Relaxed structures from a DFT study of interstitial H in amorphous In-Ga-Zn oxide (In:Ga:Zn = 2:2:1)

They can include metastable forms and reference structures, such as a clean host or a free molecule. Learned potentials proposed many of the starting structures, and made any amorphous part.

A periodic cell (Ga28HIn28O98Zn14, charge +1), relaxed in r2SCAN:
169
Lattice="12.8194 0 0 0 12.8194 0 0 0 12.8194" pbc="T T T"
Zn 3.682 11.791 0.08
O 4.974 2.531 0.32
O 10.807 2.132 0.568
In 1.416 9.785 0.627
O 3.489 9.853 0.566
Ga 11.967 5.175 0.65
O 0.431 6.538 0.698
O 10.619 6.465 0.816
O 12.261 9.365 0.809
O 5.344 12.659 0.76
O 7.854 7.641 0.877
Zn 9.017 9.418 0.997
In 0.364 0.134 1.151
O 2.504 4.091 1.153
O 8.377 4.149 1.199
Ga 6.629 11.366 1.173
In 2.486 6.252 1.314
O 11.289 11.897 1.374
In 9.513 0.255 1.547
Ga 11.71 7.772 1.583
O 2.147 11.844 1.599
O 3.079 1.601 1.9
In 8.859 6.039 1.862
O 8.362 11.308 1.902
Ga 5.09 1.433 2.016
O 6.956 1.557 1.996
O 5.785 10.127 2.147
O 11.912 4.319 2.236
O 4.864 7.624 2.199
O 2.14 8.359 2.17
Zn 6.662 8.367 2.324
Ga 4.047 9.281 2.272
Ga 11.364 2.554 2.441
O 10.283 8.821 2.367
O 0.01 1.445 2.653
Ga 3.031 3.438 2.822
Zn 11.357 10.517 2.797
Ga 2.832 0.039 2.96
O 9.76 1.675 2.98
In 7.421 3.273 2.952
O 4.911 3.017 3.258
O 6.772 5.392 3.255
O 3.12 5.505 3.276
O 12.437 7.284 3.29
O 4.612 0.124 3.443
Zn 4.985 6.226 3.483
Ga 0.99 8.478 3.639
O 9.826 6.172 3.697
O 0.29 10.175 3.739
O 7.805 8.835 3.844
Zn 8.247 10.771 3.835
O 3.822 10.083 4.018
H 6.919 5.335 4.229
In 11.877 5.272 4.154
O 2.299 2.788 4.412
O 11.604 3.008 4.445
O 8.759 3.841 4.43
In 9.889 8.235 4.372
O 10.135 10.653 4.39
O 1.824 12.758 4.447
O 6.869 11.781 4.646
In 0.455 1.614 4.761
Ga 5.066 11.372 4.82
Ga 2.409 6.101 4.924
In 4.777 1.845 4.999
O 2.159 7.937 4.966
In 9.778 2.141 5.062
O 5.22 7.318 5.137
Ga 0.761 11.389 5.065
O 12.177 12.605 5.293
O 0.828 5.295 5.354
Ga 8.935 5.48 5.396
Ga 3.976 8.741 5.378
O 6.882 1.902 5.465
O 9.244 0.262 5.761
Ga 10.592 11.819 5.787
Ga 7.362 0.158 5.936
O 8.68 7.234 5.902
In 7.027 8.536 5.85
O 11.23 8.38 6.003
O 4.666 12.789 5.982
O 7.104 5.004 6.097
O 3.571 5.289 6.097
O 10.804 5.38 6.056
O 5.344 9.885 6.138
In 2.124 3.695 6.384
O 1.4 10.554 6.571
O 0.279 2.668 6.696
O 8.398 9.923 6.731
O 3.895 2.48 6.808
Zn 7.493 3.268 6.776
In 5.401 5.91 6.913
O 9.622 3.015 7.021
Zn 11.507 3.753 6.962
O 3.388 8.354 7.121
Ga 10.066 9.3 7.171
O 11.009 10.893 7.33
O 1.884 0.498 7.359
Ga 3.738 0.56 7.436
Ga 1.674 8.892 7.412
In 11.583 6.841 7.454
O 7.029 12.603 7.679
O 6.42 7.57 7.772
Ga 1.799 11.607 8.197
Zn 0.296 1.373 8.268
O 0.355 7.955 8.31
Zn 7.83 10.928 8.31
O 11.203 0.877 8.39
O 2.3 4.167 8.437
In 4.894 9.026 8.39
O 9.976 7.94 8.458
O 3.674 11.776 8.543
O 11.937 4.981 8.608
O 7.257 2.752 8.65
In 9.558 2.016 8.847
Zn 8.062 7.15 8.805
In 4.112 3.224 8.896
O 5.421 4.865 8.879
O 4.717 1.266 8.968
O 1.917 9.891 9.014
Ga 6.737 0.944 9.093
O 6.359 10.109 9.306
In 11.269 11.801 9.26
Ga 0.756 4.355 9.449
O 8.601 5.291 9.38
O 0.558 12.325 9.412
O 9.327 10.702 9.587
O 8.454 0.622 9.828
O 3.988 7.698 9.788
O 0.327 2.616 9.856
Ga 7.065 4.364 9.87
Ga 0.592 9.073 9.95
Ga 4.274 12.437 10.169
In 10.541 5.241 10.298
O 11.896 9.97 10.42
O 1.424 5.646 10.533
In 3.51 5.803 10.491
In 10.076 8.78 10.511
O 6.06 0.008 10.622
O 10.059 3.092 10.627
O 8.246 7.809 10.674
O 11.377 7.089 10.791
O 3.826 3.74 11.005
Zn 1.274 0 11.09
Ga 6.123 10.229 11.101
O 4.32 10.777 11.135
In 8.904 11.972 11.252
O 10.998 12.5 11.349
O 7.108 3.079 11.361
O 6.403 5.623 11.441
O 3.168 0.413 11.503
In 11.932 2.305 11.534
Zn 0.356 6.855 11.547
O 1.457 8.589 11.532
In 3.703 8.609 11.646
O 11.905 4.437 11.839
Ga 7.037 7.292 11.935
O 5.801 8.625 11.963
Zn 5.521 4.137 12.227
In 6.395 1.21 12.272
O 9.892 10.08 12.265
Ga 11.584 10.897 12.337
O 7.291 10.987 12.273
O 0.88 1.515 12.427
O 3.543 6.635 12.434
O 0.571 11.464 12.381
In 8.976 2.893 12.464
O 8.443 0.795 12.644
In 2.852 2.458 12.601

A periodic cell (Ga28HIn28O98Zn14, charge +1), relaxed in HSE06:
169
Lattice="12.8194 0 0 0 12.8194 0 0 0 12.8194" pbc="T T T"
Zn 3.691 11.803 0.09
O 4.948 2.536 0.303
O 10.818 2.136 0.549
In 1.42 9.787 0.623
O 3.482 9.851 0.569
Ga 11.964 5.196 0.67
O 0.442 6.535 0.702
O 10.642 6.5 0.828
O 12.278 9.364 0.816
O 5.353 12.674 0.775
O 7.857 7.635 0.871
Zn 9.041 9.413 1.012
In 0.369 0.132 1.146
O 2.488 4.089 1.156
O 8.472 4.168 1.163
Ga 6.636 11.379 1.163
In 2.47 6.248 1.335
O 11.298 11.89 1.385
In 9.553 0.248 1.527
Ga 11.731 7.789 1.608
O 2.144 11.85 1.602
In 8.887 6.061 1.836
O 3.051 1.597 1.892
O 8.365 11.33 1.896
Ga 5.059 1.478 2.03
O 6.913 1.622 1.971
O 5.793 10.121 2.106
O 11.9 4.326 2.244
O 4.873 7.624 2.222
O 2.143 8.368 2.17
Zn 6.664 8.369 2.319
Ga 4.057 9.278 2.27
Ga 11.347 2.562 2.431
O 10.302 8.83 2.391
O 12.772 1.414 2.645
Ga 2.985 3.43 2.833
Zn 11.371 10.526 2.831
O 9.71 1.707 2.942
In 7.563 3.269 2.885
Ga 2.839 0.04 2.962
O 6.768 5.32 3.243
O 4.819 2.999 3.297
O 3.106 5.515 3.277
O 12.466 7.281 3.293
O 4.612 0.142 3.448
Zn 4.995 6.198 3.476
Ga 1.011 8.483 3.647
O 9.821 6.178 3.679
O 7.807 8.842 3.843
O 0.302 10.171 3.764
Zn 8.244 10.779 3.828
O 3.853 10.073 4.019
H 6.908 5.241 4.212
In 11.889 5.276 4.157
O 2.156 2.849 4.382
O 11.583 2.995 4.429
O 8.781 3.829 4.435
In 9.872 8.235 4.374
O 10.129 10.659 4.403
O 1.81 12.773 4.432
In 0.425 1.613 4.745
O 6.87 11.783 4.665
Ga 2.411 6.099 4.931
Ga 5.076 11.357 4.853
In 4.844 1.817 5.01
O 2.185 7.936 4.963
In 9.783 2.131 5.059
O 5.229 7.295 5.14
Ga 0.776 11.4 5.075
O 12.181 12.598 5.299
O 0.817 5.327 5.368
Ga 8.939 5.481 5.373
Ga 3.995 8.724 5.379
O 6.907 1.879 5.505
O 9.261 0.259 5.744
In 7.029 8.521 5.844
Ga 10.602 11.813 5.796
O 8.67 7.227 5.879
Ga 7.388 0.141 5.96
O 10.805 5.394 6.039
O 11.205 8.379 5.997
O 4.656 12.774 5.995
O 7.124 4.983 6.076
O 3.568 5.283 6.102
O 5.364 9.858 6.128
In 2.11 3.684 6.359
O 1.403 10.569 6.582
O 0.261 2.672 6.685
O 8.382 9.893 6.75
O 3.877 2.474 6.762
Zn 7.533 3.264 6.789
In 5.423 5.868 6.881
O 9.643 2.984 7.024
Zn 11.498 3.767 6.955
O 3.397 8.371 7.127
Ga 10.058 9.297 7.174
O 10.99 10.889 7.341
O 1.869 0.508 7.363
Ga 3.723 0.582 7.436
In 11.594 6.857 7.437
Ga 1.69 8.915 7.421
O 7.057 12.602 7.701
O 6.425 7.526 7.761
Ga 1.793 11.627 8.209
Zn 0.272 1.374 8.26
O 0.362 7.971 8.294
Zn 7.808 10.9 8.325
O 11.188 0.85 8.407
O 2.29 4.148 8.409
In 4.919 8.928 8.411
O 9.99 7.933 8.452
O 11.934 5.007 8.592
O 3.646 11.837 8.575
O 7.315 2.74 8.665
O 5.474 4.817 8.825
Zn 8.082 7.133 8.803
O 4.731 1.31 8.943
In 9.566 1.998 8.861
In 4.107 3.249 8.873
O 1.917 9.906 9.017
Ga 6.743 0.953 9.104
O 6.32 10.09 9.307
In 11.262 11.786 9.274
Ga 0.75 4.361 9.409
O 8.617 5.284 9.396
O 0.544 12.323 9.419
O 9.319 10.69 9.597
O 0.303 2.64 9.847
O 3.974 7.668 9.82
O 8.454 0.624 9.857
Ga 7.082 4.349 9.862
Ga 0.596 9.082 9.942
Ga 4.268 12.466 10.186
In 10.55 5.246 10.284
O 11.894 9.956 10.417
O 1.388 5.647 10.513
In 3.447 5.809 10.547
In 10.073 8.775 10.51
O 6.037 0.062 10.635
O 10.085 3.095 10.619
O 8.245 7.812 10.664
O 11.359 7.086 10.792
O 3.812 3.768 10.987
Ga 6.107 10.233 11.102
Zn 1.264 12.816 11.097
O 4.32 10.799 11.154
In 8.901 11.965 11.253
O 7.118 3.079 11.374
O 6.415 5.621 11.431
O 10.975 12.45 11.359
O 3.154 0.43 11.511
O 1.457 8.591 11.522
In 11.965 2.373 11.551
Zn 0.337 6.861 11.553
In 3.703 8.614 11.661
O 11.881 4.47 11.858
Ga 7.038 7.291 11.918
O 5.798 8.619 11.943
Zn 5.511 4.135 12.198
In 6.399 1.222 12.303
O 9.897 10.049 12.27
Ga 11.581 10.879 12.339
O 7.281 11.008 12.254
O 0.875 1.525 12.429
In 8.995 2.876 12.431
O 0.565 11.462 12.392
O 3.513 6.653 12.461
In 2.846 2.458 12.614
O 8.446 0.799 12.663

A periodic cell (Ga28HIn28O98Zn14, charge -1), relaxed in r2SCAN:
169
Lattice="12.8194 0 0 0 12.8194 0 0 0 12.8194" pbc="T T T"
Zn 3.661 11.815 0.151
O 5.24 2.688 0.437
O 6.998 6.267 0.389
O 10.954 2.231 0.553
In 1.344 9.834 0.645
O 3.409 9.863 0.566
Ga 11.888 5.288 0.718
O 12.195 9.38 0.739
O 0.394 6.62 0.795
O 5.373 12.687 0.781
O 10.505 6.559 0.876
In 0.239 0.169 1.143
Zn 6.088 8.054 1.133
O 8.255 3.973 1.157
O 2.587 4.159 1.154
Zn 9.091 9.631 1.246
Ga 6.536 11.294 1.25
In 2.589 6.342 1.386
O 11.145 11.953 1.456
Ga 11.667 7.849 1.616
O 2.101 11.922 1.611
In 9.146 0.278 1.846
In 8.621 6.034 1.767
O 3.222 1.653 1.863
O 7.92 8.172 1.946
O 5.69 9.917 2.006
Ga 5.209 1.381 2.063
O 4.518 7.526 2.139
O 8.204 11.26 2.113
O 11.962 4.332 2.231
O 2.01 8.472 2.233
O 7.093 1.378 2.297
Ga 3.921 9.298 2.326
Ga 11.444 2.555 2.425
O 10.413 8.982 2.57
O 0.125 1.492 2.672
Ga 3.162 3.503 2.805
H 7.757 8.502 2.86
Ga 2.796 0.134 2.951
In 7.283 3.299 3.018
Zn 11.312 10.732 3.009
O 9.922 1.66 3.061
O 5.049 3.015 3.27
O 3.32 5.466 3.267
O 7.018 5.5 3.281
O 12.327 7.35 3.398
O 4.581 0.114 3.465
Zn 5.253 6.292 3.458
O 9.8 6.004 3.581
Ga 0.911 8.534 3.731
O 0.247 10.24 3.875
O 3.803 10.115 4.051
Zn 8.186 10.573 4.106
In 11.89 5.218 4.165
O 2.494 2.713 4.387
O 11.666 3.03 4.444
In 10.19 7.962 4.386
O 8.614 3.726 4.521
O 10.065 10.931 4.492
O 1.832 12.782 4.478
O 6.835 11.815 4.717
In 0.5 1.646 4.792
Ga 8.261 5.558 4.841
Ga 2.527 6.11 4.831
Ga 5.02 11.416 4.879
In 4.674 1.87 5.039
O 2.159 7.928 4.953
In 9.86 2.219 5.122
O 0.988 5.184 5.096
O 5.19 7.391 5.095
Ga 0.771 11.449 5.184
Ga 3.933 8.766 5.406
O 12.202 12.686 5.413
O 8.556 7.268 5.525
O 6.735 1.922 5.61
In 7.022 8.7 5.703
O 9.212 0.416 5.936
Ga 10.575 11.978 5.926
Ga 7.326 0.217 5.992
O 4.565 12.802 6.012
O 3.595 5.291 6.061
O 11.118 5.523 6.077
O 11.259 8.475 6.075
O 7.054 5.043 6.195
O 5.25 9.936 6.222
In 2.115 3.752 6.334
O 0.296 2.696 6.701
O 1.402 10.561 6.667
Zn 7.568 3.321 6.753
O 8.377 9.932 6.836
O 3.764 2.438 6.856
In 5.361 5.952 6.89
Zn 11.56 3.872 7.01
O 9.722 3.089 7.081
O 3.369 8.313 7.154
Ga 10.068 9.374 7.191
O 1.835 0.467 7.431
O 10.986 10.966 7.421
Ga 3.696 0.55 7.495
In 11.613 6.892 7.52
Ga 1.699 8.906 7.517
O 6.462 7.615 7.66
O 6.987 12.557 7.719
Zn 0.293 1.418 8.298
O 2.26 4.291 8.348
Ga 1.771 11.609 8.313
O 11.227 0.873 8.438
O 0.357 7.983 8.381
O 9.949 7.955 8.44
In 4.947 9.007 8.36
Zn 7.811 10.924 8.395
O 7.352 2.698 8.633
O 5.416 4.678 8.619
O 3.65 11.775 8.613
O 11.962 5.035 8.703
Zn 8.087 7.111 8.66
In 9.59 2.034 8.873
In 3.978 3.202 8.875
O 4.737 1.259 8.99
Ga 6.757 0.935 9.093
O 1.903 9.887 9.128
O 8.535 5.287 9.421
O 6.352 10.081 9.382
In 11.25 11.825 9.373
Ga 0.827 4.461 9.471
O 0.553 12.334 9.529
Ga 6.968 4.278 9.744
O 9.272 10.69 9.685
O 4.123 7.676 9.815
O 8.476 0.636 9.882
O 0.413 2.698 9.857
Ga 0.508 9.078 10.004
Ga 4.306 12.436 10.211
In 10.505 5.272 10.3
O 11.817 9.968 10.449
O 6.095 0.005 10.648
O 10.182 3.107 10.636
O 1.531 5.723 10.568
O 8.132 7.786 10.561
In 9.99 8.777 10.559
In 3.696 5.724 10.651
O 11.34 7.128 10.814
O 3.605 3.601 10.909
O 5.941 5.462 10.985
Zn 1.306 0.054 11.173
Ga 6.131 10.163 11.169
O 4.348 10.761 11.186
In 8.846 11.972 11.34
O 7.256 3.149 11.369
O 10.915 12.442 11.423
Ga 6.808 7.01 11.497
O 3.229 0.408 11.56
In 12.107 2.513 11.584
Zn 0.359 6.813 11.601
O 1.392 8.616 11.568
In 3.578 8.685 11.55
O 11.938 4.613 11.869
O 5.802 8.513 12.016
In 6.39 1.299 12.213
O 3.506 6.766 12.445
O 9.807 10.02 12.36
Ga 11.486 10.898 12.438
O 7.249 10.95 12.36
O 0.489 11.508 12.423
O 0.954 1.56 12.474
In 9.112 2.787 12.454
In 3 2.534 12.625
O 8.402 0.782 12.744
Zn 6.361 4.375 12.75

A periodic cell (Ga28HIn28O98Zn14, charge -1), relaxed in HSE06:
169
Lattice="12.8194 0 0 0 12.8194 0 0 0 12.8194" pbc="T T T"
Zn 3.655 11.822 0.164
O 5.252 2.687 0.428
O 7.025 6.27 0.362
O 10.954 2.271 0.54
In 1.327 9.799 0.623
O 3.375 9.86 0.553
Ga 11.896 5.304 0.731
O 0.416 6.611 0.796
O 12.189 9.379 0.79
O 5.382 12.694 0.783
O 10.516 6.566 0.903
O 8.264 3.98 1.141
Zn 6.086 8.052 1.111
In 0.262 0.167 1.157
O 2.613 4.161 1.151
Ga 6.539 11.293 1.219
Zn 9.097 9.624 1.27
In 2.59 6.338 1.388
O 11.156 11.955 1.467
O 2.116 11.948 1.62
Ga 11.653 7.853 1.663
In 8.623 6.036 1.759
In 9.123 0.279 1.865
O 3.23 1.667 1.852
O 7.915 8.163 1.931
O 5.671 9.916 1.934
Ga 5.21 1.385 2.064
O 4.52 7.526 2.128
O 8.193 11.269 2.091
O 11.95 4.339 2.237
O 2.013 8.48 2.234
O 7.094 1.396 2.287
Ga 3.92 9.296 2.312
Ga 11.435 2.56 2.416
O 10.4 8.973 2.62
O 0.109 1.496 2.665
Ga 3.174 3.501 2.806
H 7.758 8.478 2.847
Ga 2.808 0.158 2.959
In 7.275 3.312 2.987
Zn 11.316 10.724 3.036
O 9.931 1.648 3.052
O 5.054 3.012 3.277
O 3.318 5.468 3.262
O 7.017 5.495 3.25
O 12.348 7.343 3.4
O 4.585 0.151 3.474
Zn 5.25 6.293 3.451
O 9.782 6.011 3.578
Ga 0.92 8.536 3.732
O 0.255 10.237 3.9
O 3.85 10.097 4.051
Zn 8.178 10.539 4.107
In 11.906 5.225 4.16
O 2.486 2.709 4.372
O 11.653 3.032 4.439
In 10.11 7.939 4.418
O 8.61 3.71 4.479
O 10.046 11.012 4.472
O 1.814 12.796 4.463
O 6.84 11.817 4.735
In 0.487 1.654 4.778
Ga 8.233 5.524 4.827
Ga 2.53 6.106 4.831
O 2.176 7.921 4.94
Ga 5.046 11.38 4.936
In 4.695 1.84 5.037
In 9.853 2.231 5.111
O 1.004 5.163 5.07
O 5.191 7.363 5.098
Ga 0.777 11.462 5.191
Ga 3.956 8.746 5.404
O 12.212 12.695 5.428
O 6.733 1.894 5.627
O 8.557 7.166 5.616
In 7.059 8.671 5.638
O 9.226 0.445 5.948
Ga 10.579 11.998 5.924
Ga 7.351 0.207 6.003
O 4.535 12.778 6.017
O 6.981 4.959 6.114
O 3.577 5.299 6.08
O 11.175 5.543 6.068
O 11.217 8.484 6.061
O 5.273 9.896 6.23
In 2.124 3.735 6.314
O 0.299 2.7 6.68
O 1.4 10.584 6.679
O 3.776 2.436 6.833
Zn 7.551 3.295 6.764
In 5.367 5.915 6.872
O 8.355 9.873 6.877
Zn 11.562 3.884 6.999
O 9.732 3.082 7.08
O 3.37 8.329 7.151
Ga 10.061 9.383 7.207
O 10.954 10.985 7.424
O 1.832 0.486 7.454
Ga 3.691 0.563 7.501
In 11.623 6.916 7.504
Ga 1.716 8.935 7.523
O 6.459 7.555 7.654
O 7.013 12.565 7.733
Zn 0.279 1.431 8.298
O 2.254 4.247 8.331
In 4.981 8.929 8.346
Ga 1.767 11.63 8.327
O 0.365 8 8.354
O 9.982 7.957 8.448
Zn 7.789 10.9 8.402
O 11.22 0.869 8.478
O 7.375 2.699 8.645
O 5.438 4.653 8.607
Zn 8.117 7.114 8.639
O 3.629 11.819 8.644
O 11.965 5.058 8.696
In 9.597 2.038 8.884
In 3.984 3.212 8.868
O 4.746 1.285 8.979
Ga 6.76 0.943 9.099
O 1.898 9.902 9.13
Ga 0.83 4.466 9.449
O 8.546 5.29 9.433
O 6.313 10.069 9.373
In 11.249 11.816 9.387
O 0.544 12.331 9.544
Ga 6.98 4.28 9.744
O 9.261 10.692 9.7
O 4.107 7.666 9.824
O 8.473 0.659 9.907
O 0.389 2.72 9.861
Ga 0.501 9.085 9.986
Ga 4.301 12.454 10.23
In 10.517 5.278 10.288
O 11.807 9.956 10.417
O 1.535 5.727 10.541
O 8.139 7.794 10.544
O 10.19 3.125 10.64
In 9.995 8.782 10.569
O 6.079 0.046 10.655
In 3.684 5.729 10.679
O 11.324 7.122 10.828
O 3.593 3.613 10.904
O 5.943 5.467 10.972
Zn 1.289 0.05 11.19
Ga 6.119 10.159 11.159
O 4.35 10.774 11.202
In 8.846 11.98 11.333
O 7.269 3.149 11.37
O 10.9 12.414 11.435
Ga 6.82 7.012 11.476
O 1.382 8.616 11.549
In 3.571 8.694 11.542
O 3.216 0.418 11.568
In 12.123 2.559 11.601
Zn 0.358 6.8 11.598
O 11.937 4.638 11.88
O 5.802 8.505 11.991
In 6.408 1.304 12.228
O 7.246 10.967 12.325
In 9.118 2.785 12.446
O 3.483 6.783 12.447
O 9.815 10 12.379
O 0.943 1.565 12.479
Ga 11.459 10.922 12.504
O 0.475 11.497 12.452
In 3.011 2.54 12.626
Zn 6.381 4.381 12.731
O 8.412 0.788 12.757

A periodic cell (Ga28HIn28O98Zn14, charge -1), relaxed in r2SCAN:
169
Lattice="12.8194 0 0 0 12.8194 0 0 0 12.8194" pbc="T T T"
Zn 3.694 11.767 0.086
O 4.978 2.521 0.39
O 3.512 9.822 0.543
O 10.824 2.125 0.619
O 7.995 7.836 0.616
In 1.429 9.752 0.633
Ga 12.059 5.186 0.714
O 0.554 6.498 0.686
O 10.722 6.504 0.733
O 12.266 9.355 0.819
O 5.363 12.617 0.774
Zn 9.048 9.489 0.979
In 0.393 0.114 1.205
O 2.545 4.051 1.171
O 8.433 4.185 1.19
Ga 6.651 11.318 1.162
In 2.584 6.231 1.319
O 11.297 11.898 1.37
In 9.529 0.273 1.61
O 2.144 11.779 1.616
In 8.907 6.143 1.715
Ga 11.673 7.808 1.657
O 3.051 1.524 1.916
O 8.372 11.334 1.898
O 6.957 1.558 1.985
Ga 5.081 1.376 2.061
O 5.871 9.989 2.061
O 4.877 7.535 2.195
O 2.195 8.371 2.179
Ga 4.113 9.216 2.239
O 12.029 4.271 2.262
Zn 6.774 8.234 2.313
O 10.261 8.869 2.425
Ga 11.361 2.559 2.507
O 12.789 1.394 2.715
Ga 3.002 3.387 2.849
H 7.568 6.784 2.774
In 7.411 3.32 2.889
Zn 11.341 10.528 2.874
O 9.729 1.715 3.034
Ga 2.859 12.78 2.977
O 4.842 2.901 3.274
O 3.136 5.489 3.285
O 12.522 7.304 3.258
O 4.645 0.002 3.409
O 10.032 6.105 3.478
Zn 5.047 6.178 3.548
Ga 1.016 8.521 3.619
O 6.546 5.064 3.652
O 0.308 10.215 3.751
O 7.811 8.992 3.934
Zn 8.313 10.853 3.875
O 3.869 10.085 3.957
In 11.84 5.281 4.191
In 9.691 7.952 4.329
O 10.17 10.997 4.348
O 2.274 2.796 4.455
O 11.573 2.989 4.502
O 8.652 3.867 4.483
O 1.859 12.754 4.463
O 6.914 11.855 4.696
In 0.47 1.637 4.799
Ga 5.096 11.431 4.788
Ga 2.386 6.125 4.881
O 2.124 7.975 4.999
In 4.874 1.961 5.099
In 9.707 2.255 5.142
Ga 7.748 5.379 5.066
Ga 0.786 11.408 5.091
O 5.18 7.377 5.16
O 0.861 5.25 5.29
Ga 3.96 8.794 5.352
O 12.276 12.662 5.433
O 6.929 1.94 5.636
O 8.333 6.981 5.689
Ga 10.64 11.959 5.841
O 9.274 0.379 5.944
O 11.03 8.361 5.884
In 6.954 8.599 5.86
O 4.686 0.039 5.959
Ga 7.392 0.188 6.022
O 11.011 5.406 6.119
O 5.284 9.988 6.139
O 3.472 5.381 6.163
In 2.122 3.742 6.423
O 6.705 4.872 6.514
O 1.437 10.518 6.558
O 8.358 9.932 6.749
O 0.303 2.668 6.756
O 3.897 2.506 6.853
Zn 7.506 3.259 7.045
Zn 11.554 3.809 6.989
In 5.164 6.116 7.096
O 3.423 8.341 7.109
Ga 10.049 9.345 7.1
O 9.556 3.043 7.178
O 11.038 10.886 7.305
O 1.91 0.425 7.366
Ga 3.741 0.532 7.425
In 11.553 6.851 7.42
Ga 1.684 8.83 7.351
O 6.364 7.711 7.799
O 7.008 12.646 7.761
O 0.336 7.935 8.237
Ga 1.843 11.537 8.203
O 11.312 0.777 8.316
Zn 0.386 1.349 8.291
Zn 7.835 10.95 8.327
O 9.953 7.968 8.388
In 4.786 9.259 8.406
O 2.346 4.097 8.5
O 3.737 11.64 8.513
O 11.962 4.932 8.698
Zn 8.036 7.144 8.717
O 6.741 2.861 8.817
In 9.777 1.943 8.898
In 4.253 3.215 8.911
O 4.565 1.176 9.002
O 1.924 9.81 8.981
O 5.22 5.09 9.079
Ga 6.718 0.995 9.171
O 6.347 10.217 9.311
In 11.352 11.737 9.26
O 8.565 5.29 9.435
O 0.633 12.274 9.434
Ga 0.788 4.312 9.484
O 9.349 10.772 9.575
O 3.943 7.773 9.736
O 8.46 0.757 9.856
O 0.348 2.564 9.905
Ga 0.595 9 9.92
Ga 7.002 4.46 10.011
Ga 4.274 12.442 10.169
In 10.561 5.234 10.31
In 3.543 5.798 10.424
O 11.915 9.932 10.363
O 1.454 5.653 10.516
O 8.214 7.894 10.525
In 10.076 8.792 10.471
O 6.05 0.095 10.679
O 10.117 3.082 10.657
O 11.398 7.105 10.733
O 3.86 3.696 11.052
Ga 6.128 10.255 11.103
O 4.322 10.8 11.129
Zn 1.277 12.813 11.125
In 8.941 12.023 11.245
O 11.046 12.523 11.315
O 3.168 0.39 11.534
O 7.131 3.117 11.474
O 6.456 5.649 11.524
O 1.451 8.573 11.522
In 11.981 2.33 11.619
Zn 0.361 6.818 11.569
In 3.695 8.585 11.622
O 11.931 4.452 11.886
Ga 7.083 7.375 11.854
O 5.78 8.637 11.888
O 9.926 10.124 12.223
O 7.316 11.019 12.244
Zn 5.483 4.158 12.285
In 6.438 1.237 12.367
O 3.596 6.595 12.393
Ga 11.594 10.927 12.385
O 0.579 11.449 12.397
O 0.901 1.495 12.483
In 9.016 2.902 12.488
In 2.888 2.429 12.613
O 8.497 0.796 12.664
